Relaxed structures: P6/mmm ThIr5(0001) on Fd-3m Si(100)

3 cells of ThIr5(0001) on 5 of Si(100), with [11-20] along [001]; the film is strained by +2.8% and −1.0% in the plane and −0.7% along its normal. The learned potential PET-MAD placed the film on the substrate, for up to three pairs of terminations. DFT then relaxed up to 6 Å on each side of the interface, with the rest of the substrate held and the rest of the film rigid, and the same atoms of each slab alone.

The interface (10 H, 45 Ir, 85 Si and 9 Th atoms), relaxed in r2SCAN+rVV10:
149
Lattice="3.8403 3.8403 0 -11.5209 7.6806 0 0 0 48" pbc="T T F"
H -1.918 1.659 6.585
H -5.758 5.5 6.585
H -1.917 5.5 6.585
H -9.598 9.34 6.585
H -5.758 9.34 6.585
H -1.926 3.691 7.735
H 1.915 3.691 7.735
H -9.606 7.531 7.735
H -5.766 7.531 7.735
H -1.926 7.531 7.735
Si -1.92 2.223 7.959
Si 1.92 2.223 7.959
Si -5.761 6.063 7.959
Si -1.92 6.063 7.959
Si -5.761 9.904 7.959
Si -0.001 1.895 9.25
Si -7.682 5.736 9.25
Si -3.842 5.736 9.25
Si -0.001 5.736 9.25
Si -7.682 9.576 9.25
Si -3.84 3.818 10.606
Si 0 3.818 10.606
Si -7.68 7.658 10.606
Si -3.84 7.658 10.606
Si -7.68 11.498 10.606
Si -5.761 3.842 11.962
Si -1.921 3.842 11.962
Si 1.92 3.842 11.962
Si -9.601 7.683 11.962
Si -5.761 7.683 11.962
Si -1.92 1.92 13.317
Si 1.92 1.92 13.317
Si -5.76 5.76 13.317
Si -1.92 5.76 13.317
Si -5.76 9.601 13.317
Si 0 1.92 14.675
Si -7.681 5.76 14.675
Si -3.84 5.76 14.675
Si 0 5.76 14.675
Si -7.681 9.601 14.675
Si 0 0 16.033
Si -3.84 3.84 16.033
Si 0 3.84 16.033
Si -7.681 7.681 16.033
Si -3.84 7.681 16.033
Si -5.76 3.84 17.39
Si -1.92 3.84 17.39
Si 1.92 3.84 17.39
Si -9.601 7.681 17.39
Si -5.76 7.681 17.39
Si -1.92 1.92 18.748
Si 1.92 1.92 18.748
Si -5.76 5.76 18.748
Si -1.92 5.76 18.748
Si -5.76 9.601 18.748
Si 0 1.92 20.106
Si -7.681 5.76 20.106
Si -3.84 5.76 20.106
Si 0 5.76 20.106
Si -7.681 9.601 20.106
Si 0 0 21.464
Si -3.84 3.84 21.464
Si 0 3.84 21.464
Si -7.681 7.681 21.464
Si -3.84 7.681 21.464
Si -5.76 3.84 22.821
Si -1.92 3.84 22.821
Si 1.92 3.84 22.821
Si -9.601 7.681 22.821
Si -5.76 7.681 22.821
Si -1.92 1.92 24.179
Si 1.92 1.92 24.179
Si -5.76 5.76 24.179
Si -1.92 5.76 24.179
Si -5.76 9.601 24.179
Si 0.044 1.932 25.508
Si -7.709 5.654 25.547
Si -7.678 9.656 25.529
Si -3.834 5.782 25.551
Si -0.035 5.79 25.552
Si -7.633 7.652 26.745
Si 0 0.059 26.948
Si 0.139 3.849 26.857
Si -3.759 3.893 26.947
Si -3.91 7.611 27.059
Si -1.714 3.161 28.145
Si -9.464 7.783 28.114
Si -5.698 4.032 28.343
Si 1.965 4.502 28.298
Si -6.036 7.203 28.402
Si -2.486 5.511 28.833
Si -6.634 9.629 28.899
Si -9.633 9.129 29.991
Si -3.115 2.349 30.113
Ir -6.449 5.487 30.125
Si -4.219 7.659 30.185
Ir -1.497 4.027 30.432
Ir 1.271 3.967 30.518
Ir -8.938 6.836 30.479
Ir -1.417 6.893 30.581
Ir -3.825 5.426 30.734
Ir -6.453 8.104 30.688
Ir -7.855 10.509 30.684
Ir -0.304 1.688 30.765
Ir -0.109 3.548 32.738
Ir -5.476 4.715 32.702
Ir -2.101 5.378 32.747
Ir -7.491 6.511 32.669
Ir -6.323 9.875 32.737
Ir 2.664 4.111 32.787
Th -9.491 8.885 32.998
Th -3.082 2.582 33.071
Th -4.462 7.481 33.148
Ir -0.467 1.838 34.816
Ir -1.779 6.95 34.829
Ir -6.942 8.201 34.767
Ir -3.772 5.077 34.894
Ir -7.647 10.742 34.898
Ir 1.357 3.837 35.024
Ir -1.224 4.369 35.001
Ir -6.395 5.602 35.002
Ir -8.902 6.355 35.011
Th -3.119 2.466 36.874
Th -4.399 7.587 36.874
Th -9.52 8.867 36.874
Ir -0.165 3.239 37.126
Ir 2.898 4.272 37.123
Ir -5.286 4.519 37.126
Ir -2.222 5.552 37.123
Ir -7.342 6.832 37.123
Ir -6.566 9.639 37.126
Ir 1.287 3.954 39.165
Ir -1.383 4.248 39.189
Ir -3.833 5.234 39.165
Ir -6.504 5.528 39.189
Ir -8.954 6.514 39.165
Ir -7.784 10.648 39.189
Ir -0.42 1.797 39.357
Ir -1.701 6.918 39.357
Ir -6.821 8.198 39.357
Th -3.112 2.471 41.035
Th -4.392 7.591 41.035
Th -9.513 8.871 41.035
Ir -0.069 3.747 41.439
Ir 2.678 3.796 41.447
Ir -5.189 5.027 41.439
Ir -2.442 5.076 41.447
Ir -7.563 6.356 41.447
Ir -6.469 10.147 41.439

The strained slab of P6/mmm ThIr5(0001) alone (45 Ir and 9 Th atoms), relaxed in r2SCAN+rVV10:
54
Lattice="3.8403 3.8403 0 -11.5209 7.6806 0 0 0 24" pbc="T T F"
Ir -1.233 4.397 6.579
Ir -6.348 5.678 6.576
Ir -7.627 10.809 6.585
Ir 1.376 3.683 6.654
Ir -3.756 5.008 6.687
Ir -8.885 6.308 6.664
Ir -1.765 6.959 6.745
Ir -6.907 8.243 6.75
Ir -0.459 1.839 6.755
Th -3.073 2.481 8.431
Th -4.383 7.578 8.43
Th -9.485 8.861 8.464
Ir -0.157 3.502 8.763
Ir 2.869 4.036 8.766
Ir -5.332 4.76 8.762
Ir -2.191 5.316 8.764
Ir -7.351 6.582 8.763
Ir -6.566 9.877 8.765
Ir -0.498 1.807 10.766
Ir -1.779 6.925 10.772
Ir -6.898 8.205 10.769
Ir 1.331 3.809 10.917
Ir -3.789 5.087 10.887
Ir -8.911 6.373 10.909
Ir -1.288 4.303 10.97
Ir -6.409 5.584 10.971
Ir -7.688 10.706 10.961
Th -3.119 2.454 12.814
Th -4.399 7.574 12.814
Th -9.519 8.854 12.814
Ir -0.165 3.226 13.065
Ir 2.899 4.26 13.063
Ir -5.285 4.506 13.065
Ir -2.222 5.54 13.063
Ir -7.342 6.82 13.063
Ir -6.565 9.627 13.065
Ir 1.287 3.941 15.105
Ir -1.383 4.235 15.128
Ir -3.833 5.221 15.105
Ir -6.503 5.516 15.128
Ir -8.953 6.502 15.105
Ir -7.783 10.636 15.128
Ir -0.42 1.785 15.296
Ir -1.7 6.905 15.296
Ir -6.82 8.185 15.296
Th -3.112 2.459 16.975
Th -4.392 7.579 16.975
Th -9.512 8.859 16.975
Ir -0.068 3.734 17.378
Ir 2.679 3.784 17.387
Ir -5.189 5.014 17.378
Ir -2.442 5.064 17.387
Ir -7.562 6.344 17.387
Ir -6.469 10.135 17.378

The interface (10 H, 45 Ir, 85 Si and 9 Th atoms), relaxed in r2SCAN+rVV10:
149
Lattice="3.8403 3.8403 0 -11.5209 7.6806 0 0 0 50.4" pbc="T T F"
H -1.918 1.659 7.541
H -5.758 5.5 7.541
H -1.917 5.5 7.541
H -9.598 9.34 7.541
H -5.758 9.34 7.541
H -1.926 3.691 8.691
H 1.915 3.691 8.691
H -9.606 7.531 8.691
H -5.766 7.531 8.691
H -1.926 7.531 8.691
Si -1.92 2.223 8.914
Si 1.92 2.223 8.914
Si -5.761 6.063 8.914
Si -1.92 6.063 8.914
Si -5.761 9.904 8.914
Si -0.001 1.895 10.206
Si -7.682 5.736 10.206
Si -3.842 5.736 10.206
Si -0.001 5.736 10.206
Si -7.682 9.576 10.206
Si -3.84 3.818 11.562
Si 0 3.818 11.562
Si -7.68 7.658 11.562
Si -3.84 7.658 11.562
Si -7.68 11.498 11.562
Si -5.761 3.842 12.918
Si -1.921 3.842 12.918
Si 1.92 3.842 12.918
Si -9.601 7.683 12.918
Si -5.761 7.683 12.918
Si -1.92 1.92 14.273
Si 1.92 1.92 14.273
Si -5.76 5.76 14.273
Si -1.92 5.76 14.273
Si -5.76 9.601 14.273
Si 0 1.92 15.63
Si -7.681 5.76 15.63
Si -3.84 5.76 15.63
Si 0 5.76 15.63
Si -7.681 9.601 15.63
Si 0 0 16.988
Si -3.84 3.84 16.988
Si 0 3.84 16.988
Si -7.681 7.681 16.988
Si -3.84 7.681 16.988
Si -5.76 3.84 18.346
Si -1.92 3.84 18.346
Si 1.92 3.84 18.346
Si -9.601 7.681 18.346
Si -5.76 7.681 18.346
Si -1.92 1.92 19.704
Si 1.92 1.92 19.704
Si -5.76 5.76 19.704
Si -1.92 5.76 19.704
Si -5.76 9.601 19.704
Si 0 1.92 21.061
Si -7.681 5.76 21.061
Si -3.84 5.76 21.061
Si 0 5.76 21.061
Si -7.681 9.601 21.061
Si 0 0 22.419
Si -3.84 3.84 22.419
Si 0 3.84 22.419
Si -7.681 7.681 22.419
Si -3.84 7.681 22.419
Si -5.76 3.84 23.777
Si -1.92 3.84 23.777
Si 1.92 3.84 23.777
Si -9.601 7.681 23.777
Si -5.76 7.681 23.777
Si -1.92 1.92 25.135
Si 1.92 1.92 25.135
Si -5.76 5.76 25.135
Si -1.92 5.76 25.135
Si -5.76 9.601 25.135
Si 0.002 1.914 26.499
Si -7.686 5.794 26.505
Si -3.836 5.787 26.456
Si -0.004 5.769 26.485
Si -7.676 9.556 26.52
Si -3.841 3.884 27.799
Si -3.839 7.693 27.812
Si -7.689 11.492 27.839
Si 0.01 3.853 27.852
Si -7.691 7.654 27.972
Si -5.761 3.867 29.142
Si -1.957 3.834 29.159
Si 1.934 3.885 29.202
Si -5.678 7.54 29.233
Si -9.67 7.636 29.258
Si -1.345 5.784 30.294
Si -1.964 1.994 30.59
Si 1.629 2.037 30.642
Si -6.137 9.413 30.576
Si -5.422 5.65 30.654
Ir -10.035 7.624 31.666
Ir -5.027 7.589 31.744
Ir -2.127 7.573 31.71
Ir -7.878 9.245 32.048
Ir -0.243 2.643 32.084
Ir 0.047 5.635 32.078
Th -2.975 4.669 32.664
Th -7.76 6.265 32.821
Th 2.369 3.83 32.916
Ir -3.5 7.385 34.114
Ir -6.031 8.078 34.245
Ir -6.65 10.623 34.22
Ir -1.013 6.726 34.252
Ir 0.403 1.689 34.425
Ir -2.229 2.386 34.411
Ir -0.283 4.227 34.354
Ir -5.359 5.48 34.445
Ir -8.596 8.717 34.576
Ir -4.884 7.179 36.413
Ir -2.171 7.709 36.415
Ir -0.696 2.705 36.496
Ir 0.018 5.797 36.466
Ir -10.205 8.03 36.475
Ir -6.924 9.264 36.465
Th -2.885 4.797 36.651
Th -7.85 6.211 36.726
Th 2.159 3.581 36.767
Ir 0.138 1.473 38.634
Ir -1.142 6.593 38.634
Ir -6.262 7.873 38.634
Ir -2.294 2.501 38.671
Ir -0.117 4.16 38.67
Ir -5.237 5.441 38.67
Ir -3.574 7.621 38.671
Ir -8.694 8.901 38.671
Ir -6.517 10.561 38.67
Ir -0.71 2.69 40.794
Ir -5.831 3.97 40.794
Ir 0.078 5.739 40.793
Ir -5.042 7.02 40.793
Ir -10.163 8.3 40.793
Ir -7.111 9.09 40.794
Th 2.251 3.565 40.868
Th -2.869 4.845 40.868
Th -7.99 6.125 40.868
Ir -2.237 2.327 42.847
Ir -0.252 4.209 42.846
Ir -5.373 5.489 42.846
Ir -3.517 7.448 42.847
Ir -8.638 8.728 42.847
Ir -6.653 10.609 42.846
Ir 0.297 1.628 42.923
Ir -0.983 6.748 42.923
Ir -6.104 8.028 42.923

The strained slab of P6/mmm ThIr5(0001) alone (45 Ir and 9 Th atoms), relaxed in r2SCAN+rVV10:
54
Lattice="3.8403 3.8403 0 -11.5209 7.6806 0 0 0 24" pbc="T T F"
Ir -1.03 2.11 6.66
Ir 0.158 6.052 6.681
Ir -2.162 7.363 6.675
Ir -4.811 7.46 6.663
Ir -10.618 7.99 6.677
Ir -6.738 9.222 6.692
Th 1.99 3.29 6.962
Th -2.893 4.78 7.004
Th -7.824 6.291 7.026
Ir -8.673 8.694 8.639
Ir -0.339 4.124 8.654
Ir -5.361 5.427 8.651
Ir 0.212 1.516 8.896
Ir -2.294 2.275 8.949
Ir -1.053 6.65 8.943
Ir -3.549 7.465 8.945
Ir -6.146 7.927 8.91
Ir -6.639 10.533 8.958
Ir -0.649 2.853 10.948
Ir 0.042 5.433 10.949
Ir -5.077 6.719 10.949
Ir -9.968 8.343 10.949
Ir -7.366 8.977 10.943
Ir -5.807 4.132 10.958
Th 2.342 3.604 11.085
Th -2.901 4.776 11.082
Th -8.127 5.985 11.088
Ir 0.129 1.407 13.106
Ir -2.303 2.435 13.143
Ir -0.126 4.095 13.142
Ir -5.246 5.375 13.142
Ir -1.151 6.527 13.106
Ir -3.583 7.555 13.143
Ir -6.272 7.807 13.106
Ir -8.703 8.835 13.143
Ir -6.526 10.495 13.142
Ir -0.72 2.624 15.266
Th 2.242 3.499 15.34
Ir -5.84 3.904 15.266
Th -2.878 4.779 15.34
Ir 0.069 5.674 15.265
Th -7.999 6.059 15.34
Ir -5.052 6.954 15.265
Ir -10.172 8.234 15.265
Ir -7.12 9.025 15.266
Ir -2.246 2.262 17.319
Ir -0.262 4.143 17.319
Ir -5.382 5.423 17.319
Ir -3.526 7.382 17.319
Ir -8.647 8.662 17.319
Ir -6.662 10.544 17.319
Ir 0.288 1.562 17.395
Ir -0.992 6.683 17.395
Ir -6.113 7.963 17.395
